Relaxed structures: P42/mnm RuIn3(100) on P41212 TeO2(110)

1 cell of RuIn3(100) on 1 of TeO2(110), with [010] along [1-10]; the film is strained by +4.4% and −3.6% in the plane and +0.3% along its normal. The learned potential PET-MAD placed the film on the substrate, for up to three pairs of terminations. DFT then relaxed up to 6 Å on each side of the interface, with the rest of the substrate held and the rest of the film rigid, and the same atoms of each slab alone.

The strained slab of P42/mnm RuIn3(100) alone (42 In and 14 Ru atoms), relaxed in r2SCAN+rVV10:
56
Lattice="6.7541 0 0 0 7.6001 0 0 0 38.4" pbc="T T F"
In 4.27 0.251 6.902
In 1.598 2.157 8.068
In 1.597 5.953 8.069
Ru 6.565 4.055 8.212
Ru 3.033 0.255 9.331
In 5.095 2.133 9.285
In 5.097 5.978 9.288
In 0.674 0.257 10.475
In 0.696 4.054 10.533
Ru 5.086 0.254 11.558
In 3.049 2.075 11.559
In 3.049 6.035 11.558
In 6.416 2.22 12.868
Ru 1.736 4.055 12.87
In 6.425 5.894 12.87
In 4.085 0.256 13.979
In 4.085 4.059 13.976
In 1.753 2.222 15.091
Ru 6.432 4.054 15.087
In 1.748 5.891 15.084
Ru 3.056 0.253 16.384
In 5.121 2.096 16.389
In 5.13 6.021 16.38
In 0.706 0.258 17.489
In 0.71 4.057 17.492
Ru 5.113 0.254 18.601
In 3.041 2.085 18.605
In 3.039 6.026 18.603
In 6.416 2.22 19.896
Ru 1.736 4.055 19.898
In 6.425 5.894 19.898
In 4.085 0.256 21.007
In 4.085 4.059 21.003
In 1.753 2.222 22.118
Ru 6.432 4.054 22.115
In 1.748 5.891 22.112
Ru 3.056 0.253 23.412
In 5.121 2.096 23.417
In 5.13 6.021 23.408
In 0.706 0.258 24.516
In 0.71 4.057 24.519
Ru 5.113 0.254 25.628
In 3.041 2.085 25.633
In 3.039 6.026 25.63
In 6.436 2.21 26.945
Ru 1.73 4.057 26.893
In 6.438 5.896 26.944
In 4.054 0.253 27.988
In 4.043 4.053 28.003
Ru 6.38 4.053 29.05
In 1.707 2.336 29.382
In 1.708 5.773 29.375
Ru 3.149 0.252 30.324
In 5.084 2.138 30.407
In 5.084 5.964 30.407
In 0.848 0.248 31.577

The interface (42 In, 48 O, 14 Ru and 24 Te atoms), relaxed in r2SCAN+rVV10:
128
Lattice="6.7541 0 0 0 7.6001 0 0 0 60.48" pbc="T T F"
O 4.801 0.999 7.375
Te 0.072 0.448 7.839
Te 3.284 1.982 7.843
O 2.216 0.449 8.108
O 0.128 1.951 8.951
O 6.411 6.646 8.977
O 3.731 2.397 9.654
O 2.911 5.323 9.717
O 5.436 4.394 10.462
O 1.33 3.455 10.804
Te 3.364 4.003 10.88
Te 6.614 5.776 10.973
Te 0.114 2.041 11.079
O 1.271 0.549 11.247
Te 3.362 7.571 11.169
O 5.359 7.1 11.53
O 3.705 1.386 12.393
O 2.868 6.176 12.378
O 6.356 5.154 13.012
O 0.426 2.323 13.153
O 4.713 3.311 14.019
O 2.041 4.289 14.019
Te 0 3.8 14.272
Te 3.531 1.9 14.426
Te 3.223 5.7 14.426
Te 0 0 14.581
O 4.713 0.489 14.834
O 2.041 7.111 14.834
O 0.407 1.411 15.762
O 6.347 6.189 15.762
O 3.784 2.389 16.468
O 2.97 5.211 16.468
O 1.336 3.311 17.396
O 5.418 4.289 17.396
Te 3.377 3.8 17.649
Te 0.154 1.9 17.803
Te 6.6 5.7 17.803
Te 3.377 0 17.958
O 1.336 0.489 18.211
O 5.418 7.111 18.211
O 3.784 1.411 19.139
O 2.97 6.189 19.139
O 0.407 2.389 19.845
O 6.347 5.211 19.845
O 4.713 3.311 20.773
O 2.041 4.289 20.773
Te 0 3.8 21.026
Te 3.531 1.9 21.18
Te 3.223 5.7 21.18
Te 0 0 21.335
O 4.713 0.489 21.588
O 2.041 7.111 21.588
O 6.32 6.144 22.423
O 0.377 1.353 22.646
O 3.766 2.329 23.217
O 2.921 5.125 23.21
O 5.444 4.244 23.932
O 1.379 3.17 24.406
Te 3.487 3.777 24.409
Te 6.691 5.589 24.442
Te 0.224 1.709 24.639
O 5.546 7.012 24.936
Te 3.458 7.458 24.865
O 1.389 0.301 25.024
O 3.089 5.954 25.894
O 3.802 1.153 26.19
O 6.435 4.905 26.337
O 0.584 2.018 27.06
O 2.277 3.925 27.427
Te 0.103 3.711 27.689
O 4.999 3.199 27.908
In 3.157 1.933 27.991
Te 2.604 5.674 28.323
In 5.218 7.27 29.49
Ru 0.391 5.325 29.671
In 4.701 3.912 29.927
Ru 3.673 1.522 30.75
In 1.62 3.28 30.846
In 1.605 7.454 30.795
In 5.989 1.6 31.942
In 6.152 5.419 32.059
In 3.675 7.344 33.026
Ru 1.582 1.558 33.073
In 3.674 3.338 33.115
In 0.29 3.522 34.37
Ru 4.97 5.357 34.371
In 0.281 7.196 34.371
In 2.621 1.557 35.48
In 2.62 5.36 35.477
In 4.953 3.524 36.592
Ru 0.273 5.356 36.588
In 4.958 7.192 36.585
Ru 3.65 1.555 37.885
In 1.585 3.398 37.89
In 1.576 7.322 37.881
In 6 1.559 38.99
In 5.996 5.358 38.993
Ru 1.593 1.556 40.102
In 3.665 3.386 40.106
In 3.667 7.327 40.104
In 0.29 3.522 41.397
Ru 4.97 5.357 41.399
In 0.281 7.196 41.399
In 2.621 1.557 42.508
In 2.62 5.36 42.504
In 4.953 3.524 43.62
Ru 0.273 5.356 43.616
In 4.958 7.192 43.613
Ru 3.65 1.555 44.913
In 1.585 3.398 44.918
In 1.576 7.322 44.909
In 6 1.559 46.017
In 5.996 5.358 46.02
Ru 1.593 1.556 47.129
In 3.665 3.386 47.134
In 3.667 7.327 47.132
In 0.27 3.512 48.446
Ru 4.976 5.359 48.394
In 0.267 7.197 48.445
In 2.651 1.555 49.489
In 2.663 5.355 49.505
Ru 0.326 5.355 50.552
In 4.998 3.637 50.883
In 4.998 7.074 50.876
Ru 3.556 1.554 51.825
In 1.622 3.44 51.908
In 1.621 7.265 51.908
In 5.858 1.55 53.078
